Relaxed structures: amorphous SiO2/HfO2 with an oxide layer of 50% W and 50% Yb

Each slab has the added oxide between SiO2 below and HfO2 above. Learned potentials melted, quenched and relaxed it. DFT then relaxed only its middle, for up to 12 steps.

A slab (Hf24O114Si24W4Yb4), relaxed in r2SCAN:
170
Lattice="10.5 0 0 0 10.5 0 0 0 30" pbc="T T F"
O 7.371 4.934 5.316
O 4.651 5.591 5.288
O 2.756 3.813 5.524
O 6.246 7.569 5.503
O 1.428 1.684 5.563
O 9.384 2.866 5.558
O 9.777 0.232 5.827
Si 6.162 5.963 5.805
O 4.251 1.66 5.99
Si 10.389 1.69 6.132
Si 8.045 3.649 6.144
Si 3.29 5.213 6.107
O 2.093 6.323 6.119
O 6.211 10.37 6.129
Si 2.782 2.344 6.212
O 6.855 2.518 6.168
O 8.3 8.687 6.276
Si 6.706 8.83 6.449
O 0.492 8.458 6.466
Si 5.757 1.38 6.603
Si 9.676 9.382 6.711
Si 1.117 7.121 7.158
O 6.214 5.723 7.411
O 8.59 4.231 7.584
O 3.717 4.89 7.637
O 10.267 6.33 7.643
O 10.495 1.789 7.763
O 2.528 2.356 7.831
O 6.161 8.542 7.946
O 5.701 1.542 8.216
O 9.468 9.701 8.282
O 0.676 4.146 8.448
Si 9.78 4.975 8.41
Si 5.046 5.304 8.442
O 2.06 7.514 8.429
Si 1.121 2.605 8.605
O 3.893 9.163 9.046
Si 5.207 8.218 9.198
O 1.405 10.054 9.195
O 5.357 3.967 9.343
O 4.831 6.633 9.337
Si 2.383 8.766 9.365
Si 5.507 2.352 9.581
Si 10.307 10.123 9.627
O 9.215 5.307 9.888
O 1.635 2.509 10.143
O 9.872 1.007 10.368
O 4.32 1.553 10.382
O 6.835 2.128 10.479
O 5.777 8.63 10.621
O 8.105 7.548 10.754
O 2.167 8.031 10.813
O 10.259 8.995 10.8
Si 8.899 6.19 11.218
O 7.605 10.175 11.375
Si 7.133 8.631 11.495
Si 0.738 8.003 11.597
Si 1.827 2.981 11.702
Si 7.075 1.163 11.76
O 10.383 6.662 11.827
Si 4.11 0.981 11.896
Si 9.888 1.494 11.972
O 2.397 4.415 12.147
O 0.28 2.833 12.219
O 3.633 9.921 12.179
O 8.009 5.468 12.336
O 2.858 1.875 12.435
O 8.37 1.789 12.515
O 5.625 1.077 12.551
O 0.135 0.357 12.795
O 6.843 8.188 12.999
O 1.431 8.437 13.055
Si 3.142 8.677 13.107
O 3.901 7.258 13.158
Yb 6.45 6.236 13.445
Yb 3.037 5.327 13.884
O 5.025 4.622 14.123
Yb 0.763 10.14 14.51
O 2.999 9.382 14.646
O 9.225 9.6 14.818
O 5.72 2.337 15.152
O 2.123 3.895 15.31
O 6.671 5.845 15.547
O 2.705 6.947 15.59
O 0.627 1.378 15.719
W 5.819 4.08 15.847
O 6.913 8.534 16.112
O 3.234 1.502 16.27
W 8.252 9.669 16.303
W 2.901 8.501 16.419
W 1.746 2.595 16.453
O 7.533 3.703 16.49
O 7.578 0.85 16.695
Hf 5.178 1.129 16.682
O 4.525 5.166 16.748
O 4.467 9.616 16.777
O 1.313 9.18 16.87
Yb 5.758 7.002 17.193
O 0.125 3.402 17.273
O 5.155 2.995 17.446
O 9.347 9.087 17.539
Hf 8.64 2.617 17.779
O 3.591 7.741 17.995
O 2.414 2.964 18.246
O 5.559 0.518 18.624
O 9.796 0.989 18.63
O 10.109 5.936 18.697
Hf 4.298 4.308 18.844
O 5.88 5.592 18.809
O 2.573 0.018 18.989
O 2.587 5.363 18.981
O 6.135 8.228 18.974
Hf 0.356 9.638 19.047
O 7.173 2.567 19.079
Hf 0.732 4.345 19.069
Hf 4.381 9.445 19.16
O 9.392 3.467 19.517
O 1.338 8.048 19.775
O 9.41 8.763 20.018
O 4.353 2.749 20.136
Hf 6.127 1.516 20.317
Hf 2.645 1.552 20.311
Hf 2.644 6.768 20.441
Hf 6.005 6.812 20.4
Hf 9.711 6.877 20.353
Hf 9.728 1.761 20.497
O 1.101 2.829 20.491
O 4.216 8.05 20.609
O 0.766 0.324 20.817
O 7.875 6.112 20.844
O 4.401 0.277 20.885
O 7.906 0.734 20.936
O 4.405 5.505 20.863
O 0.874 5.636 20.942
O 2.632 1.605 22.545
O 6.127 1.603 22.539
O 9.636 1.606 22.537
O 2.633 6.853 22.541
O 6.13 6.854 22.541
O 9.633 6.857 22.539
O 2.631 4.331 22.735
O 6.128 4.333 22.73
O 9.63 4.335 22.732
O 2.633 9.58 22.733
O 6.129 9.582 22.737
O 9.633 9.586 22.733
Hf 0.884 0.202 23.026
Hf 4.38 0.201 23.03
Hf 7.88 0.2 23.024
Hf 0.88 5.451 23.024
Hf 4.379 5.452 23.026
Hf 7.879 5.451 23.024
Hf 2.63 2.867 24.127
Hf 6.128 2.866 24.12
Hf 9.63 2.865 24.119
Hf 2.631 8.116 24.124
Hf 6.13 8.115 24.125
Hf 9.632 8.118 24.121
O 0.881 1.577 24.496
O 4.381 1.578 24.499
O 7.881 1.576 24.49
O 7.877 4.016 24.546
O 0.881 6.828 24.493
O 4.38 6.826 24.496
O 7.882 6.827 24.493
O 7.881 9.267 24.55
O 0.878 4.018 24.55
O 4.38 4.019 24.552
O 0.881 9.269 24.551
O 4.379 9.268 24.557

A slab (Hf24O114Si24W4Yb4), relaxed in r2SCAN:
170
Lattice="10.5 0 0 0 10.5 0 0 0 30" pbc="T T F"
O 0.847 8.879 5.137
O 0.932 1.259 5.353
O 0.265 6.257 5.464
O 2.784 7.264 5.479
Si 1.23 7.497 5.907
Si 0.783 10.255 5.988
O 1.045 3.868 6.058
O 8.918 4.305 6.126
O 5.348 8.243 6.089
O 4.71 5.647 6.217
Si 4.135 7.156 6.336
Si 10.377 4.962 6.371
Si 1.398 2.364 6.482
O 9.794 10.191 6.585
O 8.168 1.87 6.708
O 2.973 2.084 6.783
O 4.761 0.127 6.874
O 6.418 3.913 6.904
O 2.071 10.156 7.006
Si 7.937 3.423 7.081
O 7.31 9.97 7.089
Si 5.804 9.42 7.157
Si 8.584 0.428 7.332
Si 3.33 0.616 7.413
Si 5.347 4.935 7.533
O 1.03 7.616 7.537
O 0.608 2.029 7.863
O 10.328 5.417 7.933
O 3.703 7.353 7.895
O 4.253 4.157 8.442
O 5.888 6.121 8.555
O 8.192 3.64 8.655
Si 0.256 6.779 8.702
O 5.713 8.797 8.661
O 9.165 0.664 8.853
O 3.46 0.611 9.02
Si 4.938 7.411 8.952
Si 10.488 1.573 9.303
O 9.496 7.444 9.52
O 1.485 6.686 9.747
O 5.828 2.758 9.888
Si 4.408 3.566 9.925
Si 7.444 3.008 10.101
O 1.151 0.793 10.15
Si 2.729 1.166 10.327
O 3.058 2.756 10.299
O 10.175 2.824 10.326
O 4.489 7.355 10.474
O 7.913 1.592 10.885
O 4.427 4.753 11.018
O 7.496 4.247 11.122
Si 9.188 7.78 11.115
O 8.498 9.273 11.245
Si 1.235 6.482 11.323
O 0.753 4.963 11.356
Si 4.124 6.218 11.549
O 3.468 0.568 11.603
Si 0.148 3.532 11.735
Si 7.748 0.184 11.754
O 8.353 6.568 11.829
O 0.172 7.61 11.832
O 6.143 10.454 11.763
O 2.639 6.543 12.1
Si 8.095 5.035 12.405
Si 4.731 0.204 12.53
O 9.422 4.069 12.748
O 1.002 2.667 12.753
O 5.053 6.461 12.844
O 4.282 9.178 12.964
O 8.313 0.38 13.281
O 4.887 1.127 13.81
O 7.302 5.028 13.778
W 4.684 7.8 14.088
Yb 0.235 3.104 14.681
Si 8.53 0.52 14.895
O 3.281 7.274 14.93
O 6.262 7.527 14.904
O 9.8 1.395 15.343
O 7.345 1.499 15.512
O 1.388 5.036 15.539
O 4.7 9.405 15.547
Yb 6.772 5.59 15.679
Yb 5.354 1.06 15.812
O 4.439 5.107 15.766
O 8.497 9.64 15.756
O 9.353 4.077 16.119
O 1.706 2.622 16.22
W 2.949 4.273 16.297
O 4.056 2.648 16.46
O 8.551 6.755 16.476
Hf 10.244 5.747 16.841
Yb 8.287 2.581 17.176
W 4.663 8.728 17.259
O 6.793 4.299 17.374
O 5.92 7.319 17.425
Hf 8.081 8.514 17.361
O 1.219 0.183 17.498
O 0.701 7.32 17.464
O 4.045 0.122 17.628
O 3.189 7.933 17.619
Hf 2.676 1.612 17.676
O 6.476 9.81 17.669
O 6.385 1.872 18.046
O 2.622 4.532 17.996
O 9.768 9.147 18.628
O 9.505 1.371 18.688
O 10.017 5.523 18.841
W 0.322 0.112 19.087
O 4.241 2.21 19.134
Hf 6.029 3.721 19.071
O 4.759 5.378 19.118
Hf 5.627 0.46 19.228
O 7.803 7.689 19.203
O 4.901 8.834 19.344
Hf 0.502 7.429 19.398
O 1.74 1.474 19.528
O 8.009 3.319 19.508
Hf 6.045 6.952 19.526
O 1.552 9.279 19.915
O 6.973 5.364 20.302
O 2.29 6.935 20.259
O 7.026 0.826 20.525
Hf 8.944 5.188 20.551
Hf 8.727 1.825 20.668
Hf 3.431 5.3 20.657
Hf 3.365 8.736 20.706
Hf 3.149 2.203 20.818
O 2.151 3.863 20.766
O 4.164 0.164 20.95
O 10.16 0.372 20.96
O 9.999 6.874 21.084
O 9.823 3.533 21.223
O 4.738 3.609 21.155
O 4.707 7.126 21.171
O 3.495 1.863 22.785
O 8.742 1.861 22.781
O 3.49 5.355 22.787
O 8.739 5.355 22.789
O 3.493 8.854 22.788
O 8.741 8.852 22.787
O 0.767 1.857 22.982
O 6.019 1.856 22.977
O 0.765 5.356 22.99
O 6.016 5.355 22.984
O 0.767 8.854 22.985
O 6.017 8.855 22.982
Hf 4.905 0.106 23.271
Hf 10.155 0.106 23.268
Hf 4.901 3.605 23.27
Hf 10.152 3.606 23.274
Hf 4.902 7.103 23.271
Hf 10.152 7.105 23.277
Hf 2.239 1.856 24.369
Hf 7.489 1.856 24.366
Hf 2.238 5.354 24.374
Hf 7.487 5.354 24.372
Hf 2.238 8.854 24.372
Hf 7.487 8.854 24.37
O 3.532 0.108 24.741
O 8.781 0.108 24.736
O 3.53 3.605 24.743
O 8.781 3.604 24.746
O 3.53 7.105 24.742
O 8.779 7.105 24.747
O 1.092 0.106 24.795
O 6.342 0.107 24.795
O 1.09 3.604 24.801
O 6.34 3.604 24.795
O 1.089 7.107 24.805
O 6.339 7.106 24.798
